Relaxed surfaces of In2Li3AlZn4S10 (P1)

Miller indices refer to the conventional cell with roughly a = 6.7 Å, b = 7.8 Å, c = 8.7 Å, alpha = 77.1°, beta = 97.4°, gamma = 73.2°. A slab's termination, or an adsorbate's site, needn't be the most stable one. Unless it was free, the lattice is the bulk crystal's, which may come from another functional.

A (141) slab (6 Al, 12 In, 18 Li, 60 S and 24 Zn atoms), relaxed in r2SCAN+rVV10 with the first 40 atoms held:
120
Lattice="11.533 0 0 5.0302 18.2244 0 0 0 24.3405" pbc="T T F"
In 13.915 8.997 11.069
Li 7.588 10.895 11.126
S 5.671 12.361 11.072
S 10.869 14.116 11.117
S 4.404 15.933 11.144
S 9.505 17.756 11.126
S 9.673 1.377 11.232
Zn 5.199 1.792 11.167
Al 10.327 3.53 11.239
S 8.392 4.865 11.225
Li 3.837 5.455 11.233
S 13.355 6.659 11.157
In 9.021 7.358 11.226
S 12.006 10.469 11.183
Li 12.761 12.679 11.151
Zn 6.323 14.643 11.186
Zn 11.38 16.381 11.16
S 3.274 3.128 11.322
S 6.879 8.571 11.276
Zn 16.532 18.14 11.255
In 9.405 13.533 13.018
S 12.695 16.897 13.022
S 1.329 0.427 13.066
Zn 8.317 0.955 13.135
S 6.397 2.244 13.094
Zn 1.84 2.692 13.109
S 11.499 4.068 13.076
Zn 12.222 6.327 13.116
S 8.846 11.195 13.107
S 7.496 15.005 13.133
Li 14.612 15.431 13.076
Li 8.252 17.214 13.101
Zn 6.992 4.452 13.204
S 5.164 5.913 13.181
Al 5.817 8.066 13.189
S 3.883 9.4 13.175
Li 10.86 9.991 13.182
In 4.511 11.894 13.175
S 13.903 13.107 13.226
S 10.298 7.664 13.272
S 9.509 1.455 6.999
S 6.955 8.7 7.007
S 3.021 3.305 7.116
S 8.326 5.084 7.126
S 13.35 6.891 7.061
S 15.815 15.738 7.147
S 5.671 12.248 7.194
Li 10.185 3.672 7.328
S 12.094 10.495 7.264
S 10.842 13.903 7.256
S 9.314 17.611 7.314
Li 4.835 1.823 7.413
Li 6.233 14.443 7.459
In 16.075 18.05 7.53
Zn 8.484 7.275 7.625
Zn 3.431 5.501 7.707
Zn 13.79 8.941 7.701
Zn 7.271 10.775 7.676
In 11.215 16.238 7.843
Al 12.489 12.526 7.899
In 6.938 4.479 9.002
Li 5.768 8.18 9.009
Li 8.412 1.085 9.117
Li 12.137 6.371 9.085
S 10.192 7.792 9.117
Zn 4.511 11.844 9.056
S 6.327 2.128 9.189
In 2.02 2.861 9.249
S 5.019 5.957 9.246
S 3.842 9.606 9.179
S 8.906 11.385 9.196
S 14.074 13.204 9.222
Zn 14.801 15.438 9.185
S 1.355 0.33 9.282
S 11.398 4.042 9.349
Zn 10.777 10.037 9.255
Zn 9.449 13.57 9.321
S 7.667 15.07 9.284
Al 8.291 17.23 9.297
S 12.899 16.876 9.397
S 3.304 3.207 14.875
S 6.98 8.577 15.031
In 16.393 18.119 14.977
S 9.469 1.357 15.105
S 8.294 4.966 15.065
Zn 3.825 5.583 15.117
S 13.392 6.755 15.058
S 12.189 10.413 15.109
Zn 7.669 10.807 15.071
Al 12.819 12.547 15.125
S 10.934 13.968 15.071
S 4.433 15.731 15.051
S 9.511 17.738 15.063
Li 5.25 1.79 15.185
Li 10.268 3.629 15.233
Zn 8.94 7.232 15.174
Li 6.409 14.48 15.234
In 11.625 16.467 15.189
Zn 2.529 8.925 15.336
S 5.763 12.201 15.257
Zn 10.468 9.809 16.532
Zn 14.365 15.248 16.529
Al 8.037 17.047 16.5
In 1.713 2.799 16.605
Zn 4.056 11.475 16.606
Zn 9.244 13.444 16.598
In 6.571 4.298 16.702
Li 11.881 6.271 16.882
Li 5.556 8.08 16.914
S 1.397 0.269 17.027
Li 8.188 0.807 17.036
S 8.837 11.319 17.036
S 13.937 13.054 16.991
S 10.034 7.726 17.09
S 4.822 5.847 17.165
S 3.666 9.422 17.213
S 7.787 15.041 17.244
S 6.257 2.06 17.308
S 12.781 16.646 17.278
S 11.415 3.951 17.38

A (141) slab (6 Al, 12 In, 18 Li, 60 S and 24 Zn atoms), relaxed in r2SCAN+rVV10 with the first 60 atoms held:
120
Lattice="11.533 0 0 5.0302 18.2244 0 0 0 26.2861" pbc="T T F"
In 13.913 8.916 11.065
Li 7.586 10.814 11.123
S 5.669 12.28 11.069
Li 12.759 12.597 11.148
S 10.866 14.034 11.113
S 4.401 15.852 11.141
S 9.503 17.675 11.123
S 9.671 1.296 11.228
Zn 5.196 1.71 11.163
Al 10.324 3.449 11.236
S 8.39 4.784 11.222
Li 3.834 5.374 11.229
S 1.82 6.578 11.154
In 9.018 7.277 11.222
S 12.003 10.388 11.18
Zn 6.321 14.562 11.182
Zn 11.378 16.3 11.156
S 3.272 3.047 11.319
S 6.877 8.49 11.273
Zn 4.996 18.059 11.251
In 9.403 13.452 13.014
S 12.692 16.816 13.018
S 1.327 0.346 13.062
Zn 8.314 0.874 13.131
S 6.395 2.163 13.09
Zn 1.838 2.611 13.105
S 11.496 3.987 13.072
Zn 12.22 6.246 13.112
S 8.844 11.114 13.103
S 7.494 14.924 13.129
Li 14.609 15.35 13.072
Li 8.249 17.133 13.097
Zn 6.99 4.37 13.2
S 5.162 5.832 13.177
Al 5.815 7.985 13.185
S 3.88 9.319 13.171
Li 10.858 9.91 13.179
In 4.509 11.813 13.172
S 13.9 13.026 13.222
S 10.296 7.583 13.268
Li 5.07 1.661 15.021
S 3.153 3.128 14.967
Li 10.243 3.445 15.046
S 8.35 4.882 15.012
S 1.885 6.699 15.039
S 6.987 8.522 15.021
In 16.426 17.987 14.964
S 9.487 1.235 15.078
Zn 3.805 5.409 15.08
Zn 8.862 7.147 15.055
Zn 2.48 8.906 15.15
S 12.185 10.368 15.127
Zn 7.71 10.782 15.062
Al 12.838 12.52 15.134
S 10.904 13.855 15.12
Li 6.348 14.446 15.128
S 4.334 15.65 15.052
In 11.532 16.349 15.121
S 5.786 12.119 15.217
S 9.391 17.561 15.171
S 13.29 6.789 7.103
S 2.994 3.168 7.243
S 10.697 13.743 7.201
S 11.969 10.344 7.282
S 9.196 17.543 7.369
Li 4.713 1.663 7.505
Zn 3.281 5.327 7.738
Zn 13.618 8.849 7.722
In 10.928 16.018 7.904
Al 12.227 12.357 7.958
S 5.071 6.014 9.043
S 9.939 7.674 9.043
S 14.044 13.147 8.991
S 6.406 2.003 9.115
Li 11.908 6.263 9.099
S 3.858 9.492 9.064
S 8.763 11.277 9.141
Li 5.946 8.214 9.157
S 12.794 16.813 9.236
S 1.214 0.178 9.257
Li 8.484 0.938 9.285
In 1.832 2.615 9.319
S 11.236 3.864 9.262
S 7.568 14.976 9.252
Zn 10.531 9.867 9.371
Al 8.116 17.16 9.37
Zn 9.257 13.406 9.463
In 6.621 4.317 9.553
Zn 4.094 11.632 9.633
Zn 14.371 15.288 9.715
Zn 4.119 11.453 16.596
Zn 14.372 15.232 16.608
In 6.686 4.28 16.655
S 1.286 0.11 16.993
S 9.945 7.545 16.992
Li 5.842 8.091 17.037
S 14.023 13.015 17.013
Al 8.146 16.96 17.027
S 6.52 1.949 17.101
In 1.717 2.668 17.087
S 4.996 5.881 17.07
S 3.759 9.323 17.105
S 8.653 11.218 17.073
S 7.52 14.861 17.077
Li 8.652 0.907 17.218
S 11.104 3.643 17.18
S 12.809 16.72 17.239
Li 11.706 5.934 17.294
Zn 10.366 9.73 17.266
Zn 9.186 13.383 17.528
Zn 4.702 1.477 18.373
Zn 10.955 15.944 18.512
In 13.233 8.58 18.558
Li 12.393 12.444 18.725
Li 3.566 5.137 18.817
S 9.376 17.516 18.853
S 3.154 2.863 19.06
S 11.717 10.295 19.063
S 10.687 13.886 19.131
S 13.216 6.365 19.162

A (100) slab (2 Al, 4 In, 6 Li, 20 S and 8 Zn atoms), relaxed in r2SCAN+rVV10 with the first 16 atoms held:
40
Lattice="7.7977 0 0 1.9 8.3722 0 0 0 25.9888" pbc="T T F"
S 7.737 6.281 11.019
S 3.79 6.116 11.101
Li 5.794 4.907 11.34
Zn 1.847 4.924 11.419
S 3.904 0.783 12.299
S 7.652 0.915 12.298
Li 3.735 7.952 12.543
Al 7.722 8 12.469
S 5.706 3.872 13.446
S 1.793 4.015 13.545
Zn 7.669 2.752 13.801
Li 3.73 2.642 13.862
S 7.694 7.104 14.642
S 3.686 7.146 14.778
In 5.593 5.612 15.102
Zn 1.88 5.716 15.074
S 3.819 5.103 7.175
S 7.759 5.314 7.29
Li 1.819 4.026 7.733
Zn 5.826 4.487 7.889
S 5.75 8.352 8.324
S 7.684 0.102 8.387
Zn 7.733 7.102 8.647
In 3.689 6.948 8.742
S 5.878 3.112 9.795
Zn 7.701 1.697 9.98
In 3.845 1.766 9.956
S 1.765 3.08 9.973
S 7.795 1.881 16.044
S 3.611 1.815 16.186
In 5.746 0.605 16.297
Zn 1.753 0.404 16.415
Zn 3.723 3.808 17.187
S 1.764 4.97 17.42
S 5.655 4.855 17.511
Li 7.61 3.594 17.572
Al 1.854 7.003 18.317
Li 5.611 6.884 18.635
S 7.73 7.983 18.618
S 3.634 8.13 18.692

A (32-2) slab (6 Al, 12 In, 18 Li, 60 S and 24 Zn atoms), relaxed in r2SCAN+rVV10 with the first 40 atoms held:
120
Lattice="12.8117 0 0 -3.7182 16.5753 0 0 0 24.2041" pbc="T T F"
Al 4.164 4.849 11.039
Zn 7.603 6.614 11.032
S 0.55 7.898 11.039
S 5.153 16.014 11.029
S 12.445 1.134 11.098
In 10.083 1.707 11.079
S 3.052 2.895 11.085
Li 0.683 3.287 11.121
S 6.39 4.575 11.096
S 9.883 6.224 11.092
S 3.967 9.636 11.101
Zn 5.204 11.664 11.138
Li 8.612 13.206 11.071
S 1.536 14.36 11.117
Li -0.764 14.91 11.115
In 2.588 16.522 11.144
Zn -1.751 8.186 11.159
Zn 1.651 9.94 11.156
S 7.454 11.183 11.209
S -1.847 12.733 11.246
Li 7.017 3.255 13
S -0.06 4.408 13.046
Li 10.452 4.958 13.044
S 3.557 6.063 12.958
S 7.132 7.758 13.028
In 4.769 8.33 13.009
S 10.55 9.518 13.014
Li 8.181 9.911 13.05
S 1.076 11.198 13.025
Al -1.15 11.473 12.968
S 4.569 12.847 13.021
Zn 2.289 13.237 12.961
S 8.048 14.522 12.969
S -1.346 16.259 13.03
S 5.859 1.232 13.138
Zn 3.609 1.712 13.068
In 0.992 6.571 13.074
Zn 5.747 14.809 13.088
Zn -3.663 16.564 13.085
S 9.369 2.781 13.175
S 0.551 7.976 7.041
S 1.447 14.325 6.953
S 12.239 1.047 7.102
S 2.966 2.685 7.129
S 6.652 4.34 7.091
S 4.027 9.526 7.059
S 7.422 11.169 7.121
S 10.08 6.208 7.155
S -1.99 12.901 7.217
S 5.108 15.945 7.231
Li 2.78 16.155 7.287
Li 9.911 1.377 7.397
Li 7.738 6.442 7.396
Zn 1.906 9.701 7.644
In 4.389 4.566 7.663
Al -1.502 7.887 7.681
Zn 5.168 11.32 7.681
Zn -0.516 14.744 7.683
In 0.599 2.963 7.781
Zn 8.631 12.972 7.769
Li 1.182 6.662 9.014
Li 2.218 13.436 8.957
Al 5.669 14.866 8.983
Zn -3.685 16.521 9.05
S 5.88 1.253 9.072
S 9.323 3.002 9.133
Li 4.584 8.35 9.073
S 10.477 9.419 9.14
In -1.112 11.7 9.133
Zn 3.589 1.521 9.198
Zn 7.011 3.302 9.174
Zn 10.455 5.058 9.16
S 6.868 7.719 9.158
In 7.878 9.903 9.197
S 1.259 11.181 9.227
S 4.59 12.874 9.224
S 7.922 14.535 9.217
S -1.397 16.189 9.192
S -0.045 4.667 9.296
S 3.515 6.132 9.299
S -1.768 12.693 14.849
Al 10.089 1.463 14.876
Zn 0.744 3.291 14.944
S 6.432 4.629 14.867
S 9.884 6.358 14.909
S 7.378 11.104 14.911
S 1.736 14.396 14.911
S 5.175 16.143 14.933
S 12.309 1.243 14.968
S 3.007 2.872 14.991
Zn 7.588 6.626 15.033
Zn -1.658 8.387 15.022
Zn 4.088 4.862 15.078
S 0.573 7.857 15.088
S 4.076 9.41 15.116
Li 1.654 9.985 15.144
In 8.534 13.251 15.056
In -0.619 15.08 15.098
Li 2.755 16.502 15.135
Li 5.072 11.693 15.157
In 10.909 4.679 16.273
Zn 8.322 9.71 16.337
In 7.022 2.847 16.376
Al 4.912 7.863 16.43
Zn -0.983 11.216 16.512
Zn 2.333 12.904 16.533
Zn 5.772 14.505 16.521
Li 3.613 1.374 16.85
S 9.511 2.685 16.767
Li 1.37 6.443 16.799
Li -3.523 16.342 16.805
S 10.458 9.464 16.946
S 0.283 4.329 17.023
S 3.734 6.137 16.967
S 7.051 7.843 16.953
S 4.468 12.853 17.142
S 7.96 14.417 17.078
S 5.928 1.033 17.243
S 1.097 11.155 17.154
S -1.274 15.952 17.178

A (301) slab (6 Al, 12 In, 18 Li, 60 S and 24 Zn atoms), relaxed in r2SCAN+rVV10 with the first 40 atoms held:
120
Lattice="7.7977 0 0 3.7967 27.1554 0 0 0 24.2483" pbc="T T F"
S 7.691 14.979 11.04
S 7.808 9.576 11.122
In 5.59 13.422 11.143
Zn 9.674 13.529 11.14
S 7.603 20.257 11.064
Li 5.631 24.435 11.129
Al 9.619 24.499 11.068
Li 5.794 2.741 11.19
S 3.79 3.972 11.237
S 7.737 4.152 11.195
Zn 1.802 8.085 11.21
In 5.766 8.262 11.243
S 3.682 14.989 11.182
Li 5.626 18.964 11.185
Zn 9.565 19.085 11.151
S 3.69 20.373 11.194
S 7.701 25.662 11.169
S 3.651 25.791 11.2
Zn 1.847 2.739 11.27
S 3.658 9.504 11.274
S 5.706 1.247 12.999
Al 7.722 5.489 13.003
S 9.591 23.125 12.975
Zn 7.669 0.075 13.086
S 1.793 1.363 13.129
Li 3.735 5.425 13.064
S 5.804 6.652 13.104
S 1.755 6.781 13.134
Li 7.694 10.886 13.125
S 1.839 12.297 13.13
Zn 3.702 16.231 13.145
S 9.708 17.721 13.057
In 7.49 21.568 13.078
Zn 3.777 21.675 13.075
S 5.582 23.134 13.117
Li 7.526 27.109 13.12
Zn 3.747 10.884 13.205
S 5.69 12.118 13.171
In 7.666 16.408 13.178
S 5.558 17.65 13.208
S 3.731 14.987 6.998
S 7.732 20.353 6.978
S 3.838 4.052 7.11
S 3.864 9.345 7.075
S 7.772 4.236 7.241
S 7.683 25.88 7.156
S 3.69 25.968 7.179
Li 1.848 8.264 7.341
S 7.669 9.532 7.269
S 7.687 15.067 7.304
S 3.639 20.392 7.303
Li 1.829 2.874 7.406
Li 5.634 13.78 7.401
Zn 5.849 3.272 7.617
Al 5.755 8.644 7.648
Zn 9.711 14.049 7.696
In 5.76 19.229 7.742
Zn 9.504 19.191 7.751
In 5.637 24.659 7.769
Zn 9.627 24.817 7.763
Li 3.677 10.811 9.002
Li 3.74 16.114 8.972
S 5.914 1.452 9.121
S 5.805 6.824 9.143
Zn 7.704 10.974 9.12
S 5.695 12.083 9.144
Al 7.685 16.277 9.082
Li 7.735 21.613 9.105
In 3.687 5.308 9.184
Zn 7.811 5.396 9.172
S 1.799 12.272 9.23
Zn 7.7 0.007 9.296
In 3.881 0.153 9.318
S 1.769 1.368 9.305
S 1.793 6.85 9.261
S 5.745 17.458 9.341
S 9.552 17.596 9.31
Zn 3.71 21.638 9.292
S 5.699 22.871 9.287
S 9.64 23.142 9.258
S 7.733 4.082 14.88
Al 9.654 13.733 14.915
S 3.684 4.022 14.969
Zn 1.801 8.23 15.029
S 7.59 9.32 15.027
S 7.691 14.803 15.05
S 3.721 20.377 14.984
S 3.796 25.838 14.99
Zn 1.875 2.498 15.12
In 5.659 2.51 15.061
S 3.716 9.467 15.062
Li 5.565 13.662 15.062
S 3.636 15.033 15.125
S 7.595 20.267 15.078
Li 5.597 8.066 15.157
Zn 5.718 18.91 15.222
Li 9.525 18.912 15.245
Zn 5.605 24.318 15.157
In 9.54 24.53 15.159
S 7.445 25.792 15.175
Zn 3.752 11.237 16.43
In 7.513 11.287 16.379
Zn 3.762 5.615 16.514
Al 3.768 22.002 16.452
In 7.62 5.864 16.6
Zn 3.667 0.432 16.666
Zn 3.559 16.982 16.758
Li 7.725 0.135 16.898
S 1.83 12.441 16.858
Li 7.612 16.5 16.911
Li 7.533 21.666 16.928
S 9.653 22.952 17.021
S 1.79 1.517 17.125
S 1.936 6.888 17.059
S 5.612 17.711 17.093
S 5.546 23.061 17.082
S 5.683 1.337 17.161
S 5.545 12.318 17.214
S 5.544 6.734 17.307
S 9.438 17.8 17.251

A (101) slab (3 Al, 6 In, 9 Li, 30 S and 12 Zn atoms), relaxed in r2SCAN+rVV10 with the first 20 atoms held:
60
Lattice="7.7977 0 0 -0.0033 11.533 0 0 0 27.5548" pbc="T T F"
Li 5.791 10.862 11.726
Zn 1.844 10.833 11.801
S 3.79 0.474 12.183
S 7.737 0.656 12.204
Li 3.726 7.589 12.609
Zn 7.665 7.715 12.618
S 5.703 8.848 12.929
S 1.79 8.914 13.09
Zn 1.802 4.357 13.539
In 5.766 4.513 13.629
S 0.01 5.791 13.956
S 3.658 5.672 14.074
Li 3.735 1.229 14.392
Al 7.722 1.31 14.357
S 5.804 2.371 14.842
S 1.755 2.482 14.914
In 5.59 9.407 15.266
Zn 1.877 9.509 15.299
S 7.691 10.908 15.691
S 3.682 10.87 15.829
S 1.864 5.187 7.206
Li 3.794 4.011 7.308
Zn 0.007 4.194 7.626
S 5.797 5.225 7.619
Li 1.856 0.623 8.11
S 3.826 1.819 8.348
S 7.789 1.965 8.505
Zn 5.837 0.947 8.572
S 5.925 10.225 9.15
S 1.8 10.183 9.442
Li 1.86 5.679 9.452
Zn 7.732 8.902 9.545
Al 5.798 5.728 9.73
In 3.921 9.043 9.83
S 3.854 6.731 10.36
S 7.673 6.861 10.363
In 3.663 2.433 10.761
Zn 0.027 2.493 10.807
S 5.804 3.837 11.108
S 1.785 3.923 11.196
Li 7.711 6.347 16.271
Zn 3.708 6.375 16.37
S 5.696 7.474 16.708
S 1.817 7.682 16.707
Li 5.656 2.999 17.288
Zn 1.787 3.117 17.315
S 7.625 4.303 17.44
S 3.718 4.375 17.517
Zn 3.759 11.384 18.254
In 7.634 0.003 18.379
S 1.911 1.258 18.606
S 5.578 1.172 18.687
Al 1.872 8.415 18.932
Li 5.579 8.267 19.119
S 7.7 9.331 19.39
Zn 3.782 5.49 19.46
In 7.539 5.551 19.474
S 3.653 9.51 19.515
S 1.861 6.496 20.258
S 5.561 6.228 20.587

A (111) slab (3 Al, 6 In, 9 Li, 30 S and 12 Zn atoms), relaxed in r2SCAN+rVV10 with the first 33 atoms held:
60
Lattice="8.7081 0 0 -2.7386 9.8679 0 0 0 30.8621" pbc="T T F"
S 1.858 5.641 11.534
Al 7.978 1.97 11.798
S 5.132 7.31 11.938
Zn 2.546 3.549 12.299
S -0.148 8.851 12.442
Li 6.009 5.231 12.741
S 6.26 0.749 12.837
Li 0.855 6.905 13.305
S 0.825 2.399 13.358
Zn 4.344 8.482 13.739
S 4.204 4.083 13.858
Li 1.789 0.351 14.156
S -0.877 5.599 14.204
In 5.263 2.086 14.795
S 2.607 7.396 14.872
Zn 0.028 3.727 15.157
S 5.994 9.074 15.263
Zn 3.407 5.326 15.719
S 3.546 0.622 15.778
In -1.886 6.863 15.983
S 7.136 2.446 16.302
Al 1.809 8.642 16.566
S 1.702 4.114 16.706
Zn 7.824 0.353 17.067
S 5.13 5.655 17.21
Li 2.579 2.035 17.509
S 0.091 7.421 17.605
Li 6.133 3.709 18.073
S 3.364 9.071 18.126
Zn 0.914 5.287 18.507
S 0.774 0.887 18.626
Li 4.328 7.023 18.924
S 4.401 2.403 18.972
S 2.054 0.598 7.139
Li 5.981 9.709 7.869
Li 0.492 8.676 8.062
Zn 2.025 1.489 9.1
S -1.211 7.277 9.06
S 2.572 8.885 9.345
S 0.019 0.715 10.14
S 3.515 2.5 10.466
In -0.328 5.576 10.452
Zn 3.241 7.287 10.717
Zn -1.863 8.561 10.913
S 6.9 3.751 10.954
In 4.271 0.269 11.178
Zn 4.8 0.339 19.612
S -0.851 4.26 19.625
In -1.005 8.713 19.661
S 2.627 5.767 20.007
Zn 0.472 2.52 20.239
S 5.988 7.327 20.609
In 3.649 3.639 20.995
S 0.914 9.085 21.165
Al 6.939 5.444 21.44
Zn 1.269 6.827 21.444
S 1.801 2.339 22.006
S 5.473 4.157 22.493
S -0.165 5.985 22.915
Li 0.655 3.877 23.279
